Relaxed structures from a DFT study of Al on B's site at the coherent twin boundary on (111) in BN (F-43m)

They can include metastable forms and reference structures, such as a clean host or a free molecule. Learned potentials proposed many of the starting structures, and made any amorphous part.

A guest at one site (AlB191N192), relaxed in r2SCAN:
384
Lattice="7.6573 -4.4209 0 0 8.8419 0 0 0 33.382" pbc="T T T"
N 6.351 -2.203 1.54
N 2.552 -0.172 1.479
N 0.005 0.003 1.538
N 5.1 0.003 1.538
N 7.636 0.022 1.54
N 6.411 2.218 1.54
N 1.128 2.296 1.479
N 3.977 2.296 1.479
N 2.552 4.415 1.538
N 5.127 4.443 1.54
N 1.268 6.601 1.54
N 3.837 6.601 1.54
B 5.105 -2.947 2.062
B 7.616 -2.929 2.053
B 3.834 -0.782 2.053
B 6.37 -0.731 2.064
Al 2.552 1.474 2.071
B 5.146 1.492 2.053
B 1.24 3.711 2.053
B 3.865 3.711 2.053
B 6.392 3.69 2.064
B 0 5.894 2.062
B 2.552 5.882 2.064
B 1.271 8.06 2.053
N 5.105 -2.947 3.635
N 7.656 -2.944 3.635
N 3.827 -0.74 3.636
N 6.378 -0.735 3.633
N 5.106 1.477 3.636
N 1.273 3.684 3.635
N 3.832 3.684 3.636
N 6.384 3.686 3.633
N 0 5.894 3.635
N 2.552 5.891 3.633
N 1.278 8.102 3.636
N 2.552 1.473 3.821
B 6.38 -3.684 4.158
B 5.105 -1.475 4.158
B 7.655 -1.472 4.158
B 1.267 0.731 4.205
B 3.838 0.731 4.205
B 6.382 0.737 4.158
B 5.107 2.949 4.158
B 2.552 2.958 4.205
B 1.275 5.158 4.158
B 3.83 5.158 4.158
B 0 7.367 4.158
B 2.552 7.365 4.158
N 2.552 -1.474 5.725
N 5.107 -1.475 5.725
N 6.383 0.736 5.725
N 0 2.947 5.725
N 5.105 2.947 5.725
N 7.656 2.946 5.725
N 1.276 5.16 5.725
N 3.829 5.16 5.725
N 6.379 5.157 5.725
N 1.26 0.727 5.755
N 3.845 0.727 5.755
N 2.552 2.966 5.755
B 3.83 -2.21 6.245
B 6.381 -2.212 6.245
B 6.381 2.209 6.245
B 0.001 4.422 6.245
B 5.104 4.422 6.245
B 1.275 6.632 6.245
B 2.552 -0.005 6.259
B 5.112 -0.004 6.259
B 1.272 2.213 6.259
B 3.833 2.213 6.259
B 2.552 4.429 6.259
B 7.65 4.417 6.259
N 3.829 -2.21 7.81
N 6.382 -2.211 7.81
N 2.552 -0.002 7.816
N 5.11 -0.003 7.817
N 1.275 2.211 7.816
N 3.83 2.211 7.816
N 6.381 2.209 7.81
N 0.001 4.421 7.81
N 2.552 4.427 7.817
N 5.104 4.421 7.81
N 7.652 4.418 7.817
N 1.276 6.632 7.81
B 5.105 -2.947 8.334
B 7.655 -2.948 8.338
B 3.831 -0.738 8.338
B 6.383 -0.738 8.337
B 2.552 1.473 8.338
B 5.107 1.472 8.338
B 1.276 3.686 8.338
B 3.829 3.686 8.338
B 6.379 3.683 8.337
B 0 5.894 8.334
B 2.552 5.897 8.337
B 1.274 8.104 8.338
N 5.105 -2.947 9.91
N 3.829 -0.737 9.911
N 6.383 -0.738 9.911
N -0.001 1.473 9.911
N 2.552 1.473 9.911
N 5.106 1.473 9.911
N 1.276 3.685 9.911
N 3.829 3.685 9.911
N 6.38 3.683 9.911
N 0 5.894 9.91
N 2.552 5.896 9.911
N 1.276 8.104 9.911
B 3.829 -2.211 10.434
B 6.381 -2.211 10.434
B 2.552 -0.001 10.434
B 5.106 -0.001 10.434
B 1.276 2.21 10.434
B 3.829 2.21 10.434
B 6.381 2.21 10.434
B 0 4.421 10.434
B 2.552 4.422 10.434
B 5.105 4.421 10.434
B 1.276 6.631 10.434
B -0.001 8.841 10.434
N 3.829 -2.211 11.994
N 6.381 -2.211 11.994
N 0 0 11.994
N 2.553 0 11.994
N 5.105 0 11.994
N 1.276 2.21 11.994
N 3.829 2.21 11.994
N 6.381 2.21 11.994
N 0 4.421 11.994
N 2.553 4.421 11.994
N 5.105 4.421 11.994
N 1.276 6.631 11.994
B 6.381 -3.684 12.514
B 2.552 -1.474 12.514
B 5.105 -1.474 12.514
B 1.276 0.737 12.514
B 3.829 0.737 12.514
B 6.381 0.737 12.514
B 0 2.947 12.514
B 2.552 2.947 12.514
B 5.105 2.947 12.514
B 1.276 5.158 12.514
B 3.829 5.158 12.514
B 0 7.368 12.514
N 6.381 -3.684 14.075
N 2.553 -1.474 14.075
N 5.105 -1.474 14.075
N 1.276 0.737 14.075
N 3.829 0.737 14.075
N 6.381 0.737 14.075
N 0 2.947 14.075
N 2.553 2.947 14.075
N 5.105 2.947 14.075
N 1.276 5.158 14.075
N 3.829 5.158 14.075
N 0 7.368 14.075
B 5.105 -2.948 14.595
B 1.276 -0.737 14.595
B 3.829 -0.737 14.595
B 6.381 -0.737 14.595
B 0 1.473 14.595
B 2.553 1.473 14.595
B 5.105 1.473 14.595
B 1.276 3.684 14.595
B 3.829 3.684 14.595
B 6.381 3.684 14.595
B 0 5.894 14.595
B 2.553 5.894 14.595
N 5.105 -2.948 16.157
N 1.276 -0.737 16.157
N 3.829 -0.737 16.157
N 6.381 -0.737 16.157
N 0 1.473 16.157
N 2.553 1.473 16.157
N 5.105 1.473 16.157
N 1.276 3.684 16.157
N 3.829 3.684 16.157
N 6.381 3.684 16.157
N 0 5.894 16.157
N 2.553 5.894 16.157
B 3.829 -2.211 16.677
B 6.381 -2.211 16.677
B 0 0 16.677
B 2.553 0 16.677
B 5.105 0 16.677
B 1.276 2.21 16.677
B 3.829 2.21 16.677
B 6.381 2.21 16.677
B 0 4.421 16.677
B 2.553 4.421 16.677
B 5.105 4.421 16.677
B 1.276 6.631 16.677
N 3.829 -2.211 18.238
N 6.381 -2.211 18.238
N 0 0 18.238
N 2.553 0 18.238
N 5.105 0 18.238
N 1.276 2.21 18.238
N 3.829 2.21 18.238
N 6.381 2.21 18.238
N 0 4.421 18.238
N 2.553 4.421 18.238
N 5.105 4.421 18.238
N 1.276 6.631 18.238
B 6.381 -3.684 18.758
B 2.553 -1.474 18.758
B 5.105 -1.474 18.758
B 1.276 0.737 18.758
B 3.829 0.737 18.758
B 6.381 0.737 18.758
B 0 2.947 18.758
B 2.553 2.947 18.758
B 5.105 2.947 18.758
B 1.276 5.158 18.758
B 3.829 5.158 18.758
B 0 7.368 18.758
N 6.381 -3.684 20.319
N 2.553 -1.474 20.319
N 5.105 -1.474 20.319
N 1.276 0.737 20.319
N 3.829 0.737 20.319
N 6.381 0.737 20.319
N 0 2.947 20.319
N 2.553 2.947 20.319
N 5.105 2.947 20.319
N 1.276 5.158 20.319
N 3.829 5.158 20.319
N 0 7.368 20.319
B 5.105 -2.948 20.839
B 1.276 -0.737 20.839
B 3.829 -0.737 20.839
B 6.381 -0.737 20.839
B 0 1.473 20.839
B 2.553 1.473 20.839
B 5.105 1.473 20.839
B 1.276 3.684 20.839
B 3.829 3.684 20.839
B 6.381 3.684 20.839
B 0 5.894 20.839
B 2.553 5.894 20.839
N 5.105 -2.948 22.4
N 1.276 -0.737 22.4
N 3.829 -0.737 22.4
N 6.381 -0.737 22.4
N 0 1.473 22.4
N 2.552 1.473 22.4
N 5.105 1.473 22.4
N 1.276 3.684 22.4
N 3.829 3.684 22.4
N 6.381 3.684 22.4
N 0 5.894 22.4
N 2.552 5.894 22.4
B 3.829 -2.211 22.92
B 6.381 -2.211 22.92
B 0 0 22.92
B 2.552 0 22.92
B 5.105 0 22.92
B 1.276 2.21 22.92
B 3.829 2.21 22.92
B 6.381 2.21 22.92
B 0 4.421 22.92
B 2.552 4.421 22.92
B 5.105 4.421 22.92
B 1.276 6.631 22.92
N 3.829 -2.211 24.481
N 6.381 -2.211 24.481
N 0 0 24.481
N 2.552 0 24.481
N 5.105 0 24.481
N 1.276 2.21 24.481
N 3.829 2.21 24.481
N 6.381 2.21 24.481
N 0 4.421 24.481
N 2.552 4.421 24.481
N 5.105 4.421 24.481
N 1.276 6.631 24.481
B 6.381 -3.684 25.005
B 2.552 -1.474 25.006
B 5.105 -1.474 25.005
B 1.276 0.737 25.005
B 3.829 0.737 25.005
B 6.381 0.737 25.005
B 0 2.947 25.005
B 2.552 2.947 25.005
B 5.105 2.947 25.005
B 1.276 5.158 25.005
B 3.829 5.158 25.005
B 0 7.368 25.005
N 6.381 -3.684 26.579
N 2.552 -1.474 26.58
N 5.105 -1.474 26.579
N 1.277 0.737 26.579
N 3.828 0.737 26.579
N 6.381 0.737 26.579
N 0 2.947 26.58
N 2.552 2.947 26.579
N 5.105 2.947 26.58
N 1.276 5.157 26.579
N 3.829 5.157 26.579
N 0 7.368 26.579
B 3.829 -2.211 27.102
B 6.381 -2.211 27.102
B 0.001 0 27.101
B 2.552 0 27.102
B 5.104 0 27.101
B 1.276 2.21 27.102
B 3.829 2.21 27.102
B 6.381 2.21 27.102
B 0 4.421 27.102
B 2.552 4.42 27.101
B 5.105 4.421 27.102
B 1.276 6.631 27.102
N 3.829 -2.211 28.662
N 6.381 -2.21 28.663
N 0.001 0.001 28.661
N 2.552 0 28.663
N 5.104 0.001 28.661
N 1.276 2.21 28.663
N 3.828 2.21 28.663
N 6.382 2.211 28.663
N 0 4.421 28.662
N 2.552 4.419 28.661
N 5.105 4.421 28.663
N 1.276 6.631 28.663
B 5.105 -2.947 29.183
B 1.276 -0.737 29.182
B 3.828 -0.737 29.182
B 6.378 -0.735 29.181
B 0 1.474 29.182
B 2.552 1.473 29.184
B 5.105 1.474 29.182
B 1.276 3.684 29.182
B 3.829 3.684 29.182
B 6.384 3.685 29.181
B 0 5.894 29.183
B 2.552 5.891 29.181
N 5.105 -2.947 30.746
N 1.277 -0.738 30.744
N 3.828 -0.738 30.744
N 6.376 -0.734 30.74
N 0 1.475 30.744
N 2.552 1.473 30.748
N 5.105 1.475 30.744
N 1.275 3.684 30.744
N 3.83 3.684 30.744
N 6.387 3.687 30.74
N 0 5.894 30.746
N 2.552 5.888 30.74
B 6.383 -3.682 31.265
B 5.102 -1.473 31.265
B 7.648 -1.468 31.257
B 1.276 0.736 31.267
B 3.829 0.736 31.267
B 6.379 0.739 31.265
B 2.552 2.948 31.267
B 5.114 2.953 31.257
B 1.275 5.155 31.265
B 3.829 5.155 31.265
B 0.003 7.369 31.265
B 2.552 7.357 31.257
N 6.384 -3.679 32.83
N 5.099 -1.474 32.83
N 7.637 -1.462 32.806
N 1.274 0.735 32.832
N 3.831 0.735 32.832
N 6.378 0.742 32.83
N 2.552 2.95 32.832
N 5.125 2.959 32.806
N 1.274 5.153 32.83
N 3.831 5.153 32.83
N 2.552 7.345 32.806
N 0.006 7.368 32.83
B 6.371 -2.205 33.349
B 2.552 -0.041 33.331
B 7.648 0.006 33.349
B 1.241 2.231 33.331
B 3.864 2.231 33.331
B 6.391 2.216 33.349
B 5.115 4.427 33.349
B 1.276 6.62 33.349
B 3.829 6.62 33.349
B 0.002 0.001 33.354
B 5.103 0.001 33.354
B 2.552 4.419 33.354

A guest at one site (AlB191N192), relaxed in r2SCAN:
384
Lattice="7.6573 -4.4209 0 0 8.8419 0 0 0 33.382" pbc="T T T"
N 3.826 -2.208 1.548
N 3.832 2.213 1.548
N 0 4.418 1.548
N 6.378 -2.21 1.551
N 2.554 0.004 1.551
N 5.105 0.001 1.551
N 1.28 2.211 1.551
N 6.383 2.208 1.551
N 2.553 4.421 1.551
N 5.104 4.425 1.551
N 1.274 6.629 1.551
N 0 0 1.736
B 5.103 -2.945 2.073
B 1.286 -0.742 2.121
B 3.83 -0.736 2.073
B 6.38 -0.736 2.073
B 0 1.485 2.121
B 2.555 1.476 2.073
B 5.105 1.473 2.073
B 1.277 3.685 2.073
B 3.828 3.685 2.073
B 6.372 3.679 2.121
B 0 5.892 2.073
B 2.553 5.894 2.073
N 5.105 -2.947 3.64
N 3.83 -0.737 3.64
N 6.381 -0.734 3.64
N 2.553 1.474 3.64
N 5.103 1.473 3.64
N 1.276 3.687 3.64
N 3.827 3.684 3.64
N 0 5.895 3.64
N 2.554 5.894 3.64
N 1.292 -0.746 3.67
N 0 1.493 3.67
N 6.365 3.675 3.67
B 6.377 -3.681 4.174
B 2.56 -1.477 4.174
B 5.106 -1.472 4.161
B 1.28 0.74 4.174
B 3.829 0.736 4.161
B 6.38 0.738 4.161
B 2.552 2.949 4.161
B 5.098 2.944 4.174
B 0 2.956 4.174
B 1.278 5.159 4.161
B 3.829 5.157 4.161
B 0 7.364 4.174
N 6.38 -3.683 5.732
N 2.558 -1.476 5.733
N 5.106 -1.473 5.725
N 1.278 0.738 5.732
N 3.828 0.736 5.725
N 6.381 0.738 5.725
N 2.552 2.948 5.725
N 5.1 2.945 5.733
N 0 2.954 5.733
N 1.277 5.159 5.725
N 3.829 5.157 5.725
N 0 7.367 5.732
B 3.831 -2.211 6.249
B 6.381 -2.208 6.249
B 0 0 6.25
B 2.555 0 6.249
B 5.105 0 6.245
B 1.277 2.213 6.249
B 3.827 2.21 6.249
B 6.38 2.21 6.249
B 0 4.424 6.249
B 2.553 4.421 6.245
B 5.103 4.42 6.249
B 1.278 6.631 6.249
N 3.83 -2.211 7.81
N 6.381 -2.209 7.81
N 0 0 7.81
N 2.553 0 7.81
N 5.105 0 7.808
N 1.277 2.212 7.81
N 3.827 2.21 7.81
N 6.381 2.21 7.81
N 0 4.423 7.81
N 2.553 4.421 7.808
N 5.104 4.421 7.81
N 1.277 6.631 7.81
B 5.105 -2.947 8.334
B 1.277 -0.737 8.334
B 3.83 -0.737 8.334
B 6.381 -0.736 8.334
B 0 1.475 8.334
B 2.552 1.474 8.334
B 5.104 1.474 8.334
B 1.276 3.685 8.334
B 3.828 3.684 8.334
B 6.381 3.684 8.334
B 0 5.895 8.334
B 2.553 5.895 8.334
N 5.105 -2.947 9.908
N 1.277 -0.737 9.908
N 3.829 -0.737 9.908
N 6.381 -0.736 9.908
N 0 1.474 9.908
N 2.552 1.474 9.908
N 5.105 1.474 9.908
N 1.276 3.685 9.908
N 3.829 3.684 9.908
N 6.381 3.684 9.908
N 0 5.895 9.908
N 2.553 5.895 9.908
B 3.829 -2.21 10.43
B 6.381 -2.21 10.43
B 0 0 10.43
B 2.553 0 10.43
B 5.105 0 10.43
B 1.276 2.211 10.43
B 3.829 2.211 10.43
B 6.381 2.211 10.43
B 0 4.421 10.43
B 2.553 4.421 10.43
B 5.105 4.421 10.43
B 1.277 6.632 10.43
N 3.829 -2.21 11.991
N 6.381 -2.21 11.991
N 0 0 11.991
N 2.553 0 11.991
N 5.105 0 11.991
N 1.276 2.211 11.991
N 3.829 2.211 11.991
N 6.381 2.211 11.991
N 0 4.421 11.991
N 2.553 4.421 11.991
N 5.105 4.421 11.991
N 1.277 6.632 11.991
B 6.381 -3.684 12.511
B 2.553 -1.473 12.511
B 5.105 -1.473 12.511
B 1.276 0.737 12.511
B 3.829 0.737 12.511
B 6.381 0.737 12.511
B 0 2.948 12.511
B 2.553 2.948 12.511
B 5.105 2.948 12.511
B 1.276 5.158 12.511
B 3.829 5.158 12.511
B 0 7.369 12.511
N 6.381 -3.684 14.072
N 2.553 -1.473 14.072
N 5.105 -1.473 14.072
N 1.276 0.737 14.072
N 3.829 0.737 14.072
N 6.381 0.737 14.072
N 0 2.948 14.072
N 2.553 2.948 14.072
N 5.105 2.948 14.072
N 1.276 5.158 14.072
N 3.829 5.158 14.072
N 0 7.369 14.072
B 5.105 -2.947 14.592
B 1.276 -0.737 14.592
B 3.829 -0.737 14.592
B 6.381 -0.737 14.592
B 0 1.474 14.592
B 2.553 1.474 14.592
B 5.105 1.474 14.592
B 1.276 3.684 14.592
B 3.829 3.684 14.592
B 6.381 3.684 14.592
B 0 5.895 14.592
B 2.553 5.895 14.592
N 5.105 -2.947 16.154
N 1.276 -0.737 16.154
N 3.829 -0.737 16.154
N 6.381 -0.737 16.154
N 0 1.474 16.154
N 2.553 1.474 16.154
N 5.105 1.474 16.154
N 1.276 3.684 16.154
N 3.829 3.684 16.154
N 6.381 3.684 16.154
N 0 5.895 16.154
N 2.553 5.895 16.154
B 3.829 -2.21 16.674
B 6.381 -2.21 16.674
B 0 0 16.674
B 2.553 0 16.674
B 5.105 0 16.674
B 1.276 2.211 16.674
B 3.829 2.211 16.674
B 6.381 2.211 16.674
B 0 4.421 16.674
B 2.553 4.421 16.674
B 5.105 4.421 16.674
B 1.276 6.632 16.674
N 3.829 -2.21 18.235
N 6.381 -2.21 18.235
N 0 0 18.235
N 2.553 0 18.235
N 5.105 0 18.235
N 1.276 2.211 18.235
N 3.829 2.211 18.235
N 6.381 2.211 18.235
N 0 4.421 18.235
N 2.553 4.421 18.235
N 5.105 4.421 18.235
N 1.276 6.632 18.235
B 6.381 -3.684 18.755
B 2.553 -1.473 18.755
B 5.105 -1.473 18.755
B 1.276 0.737 18.755
B 3.829 0.737 18.755
B 6.381 0.737 18.755
B 0 2.948 18.755
B 2.553 2.948 18.755
B 5.105 2.948 18.755
B 1.276 5.158 18.755
B 3.829 5.158 18.755
B 0 7.368 18.755
N 6.381 -3.684 20.316
N 2.553 -1.473 20.317
N 5.105 -1.473 20.316
N 1.276 0.737 20.316
N 3.829 0.737 20.316
N 6.381 0.737 20.316
N 0 2.948 20.317
N 2.553 2.948 20.316
N 5.105 2.948 20.317
N 1.276 5.158 20.316
N 3.829 5.158 20.316
N 0 7.368 20.316
B 5.105 -2.947 20.836
B 1.276 -0.737 20.836
B 3.829 -0.737 20.836
B 6.381 -0.737 20.836
B 0 1.474 20.836
B 2.553 1.474 20.836
B 5.105 1.474 20.836
B 1.276 3.684 20.836
B 3.829 3.684 20.836
B 6.381 3.684 20.836
B 0 5.895 20.836
B 2.553 5.895 20.836
N 5.105 -2.947 22.398
N 1.276 -0.737 22.398
N 3.829 -0.737 22.398
N 6.381 -0.737 22.398
N 0 1.474 22.398
N 2.553 1.474 22.398
N 5.105 1.474 22.398
N 1.276 3.684 22.398
N 3.829 3.684 22.398
N 6.381 3.684 22.398
N 0 5.895 22.398
N 2.553 5.895 22.398
B 3.829 -2.21 22.917
B 6.381 -2.21 22.917
B 0 0 22.918
B 2.553 0 22.917
B 5.105 0 22.917
B 1.277 2.211 22.917
B 3.829 2.211 22.917
B 6.381 2.211 22.917
B 0 4.421 22.917
B 2.553 4.421 22.917
B 5.105 4.421 22.917
B 1.276 6.632 22.917
N 3.829 -2.21 24.478
N 6.381 -2.21 24.478
N 0 0 24.479
N 2.553 0.001 24.478
N 5.105 0 24.478
N 1.277 2.211 24.478
N 3.829 2.211 24.478
N 6.382 2.211 24.478
N 0 4.421 24.478
N 2.553 4.421 24.478
N 5.105 4.421 24.478
N 1.276 6.632 24.478
B 6.381 -3.684 25.003
B 2.552 -1.473 25.002
B 5.105 -1.473 25.003
B 1.276 0.737 25.003
B 3.829 0.737 25.003
B 6.381 0.737 25.003
B 0 2.947 25.002
B 2.553 2.948 25.003
B 5.106 2.948 25.002
B 1.277 5.158 25.003
B 3.829 5.158 25.003
B 0 7.369 25.003
N 6.381 -3.684 26.577
N 2.552 -1.473 26.575
N 5.105 -1.473 26.577
N 1.276 0.737 26.577
N 3.829 0.738 26.577
N 6.381 0.737 26.577
N 0 2.946 26.575
N 2.553 2.948 26.577
N 5.106 2.948 26.575
N 1.276 5.158 26.577
N 3.828 5.159 26.577
N 0 7.369 26.577
B 3.826 -2.208 27.098
B 6.381 -2.21 27.099
B 0 0 27.101
B 2.553 0.001 27.099
B 5.105 0 27.1
B 1.277 2.211 27.099
B 3.832 2.212 27.098
B 6.382 2.211 27.099
B 0 4.418 27.098
B 2.553 4.421 27.1
B 5.105 4.422 27.099
B 1.276 6.632 27.099
N 3.823 -2.207 28.655
N 6.38 -2.21 28.659
N 0 0.001 28.663
N 2.553 0.002 28.659
N 5.105 0.001 28.662
N 1.278 2.211 28.659
N 3.834 2.214 28.655
N 6.382 2.21 28.659
N 0 4.415 28.655
N 2.553 4.421 28.662
N 5.105 4.423 28.659
N 1.276 6.631 28.659
B 5.096 -2.941 29.172
B 1.277 -0.736 29.182
B 3.827 -0.734 29.181
B 6.381 -0.739 29.181
B 0 1.475 29.182
B 2.562 1.48 29.172
B 5.108 1.475 29.181
B 1.277 3.682 29.181
B 3.831 3.687 29.181
B 6.381 3.684 29.182
B 0 5.884 29.172
B 2.55 5.896 29.181
N 5.085 -2.935 30.722
N 1.279 -0.737 30.748
N 3.826 -0.731 30.746
N 6.379 -0.741 30.746
N 0 1.477 30.748
N 2.573 1.486 30.722
N 5.111 1.474 30.746
N 1.279 3.68 30.746
N 3.832 3.69 30.746
N 6.379 3.683 30.748
N 0 5.872 30.722
N 2.547 5.895 30.746
B 6.346 -3.663 31.247
B 1.312 0.758 31.247
B 0 7.328 31.247
B 2.551 -1.472 31.27
B 5.095 -1.467 31.265
B 3.839 0.743 31.265
B 6.381 0.726 31.265
B 0 2.946 31.27
B 5.107 2.949 31.27
B 2.562 2.954 31.265
B 1.277 5.147 31.265
B 3.819 5.164 31.265
N 6.233 -3.598 32.777
N 2.548 -1.47 32.836
N 5.083 -1.451 32.838
N 3.859 0.745 32.838
N 6.373 0.708 32.838
N 1.425 0.823 32.777
N 0 2.942 32.836
N 2.574 2.97 32.838
N 5.11 2.951 32.836
N 1.285 5.128 32.838
N 3.799 5.166 32.838
N 0 7.198 32.777
B 3.818 -2.204 33.361
B 6.345 -2.183 33.351
Al 0 0.001 33.368
B 2.594 0.019 33.351
B 5.105 0.001 33.36
B 1.313 2.238 33.351
B 3.84 2.217 33.361
B 6.376 2.166 33.351
B 0 4.409 33.361
B 2.553 4.422 33.36
B 5.064 4.44 33.351
B 1.281 6.587 33.351
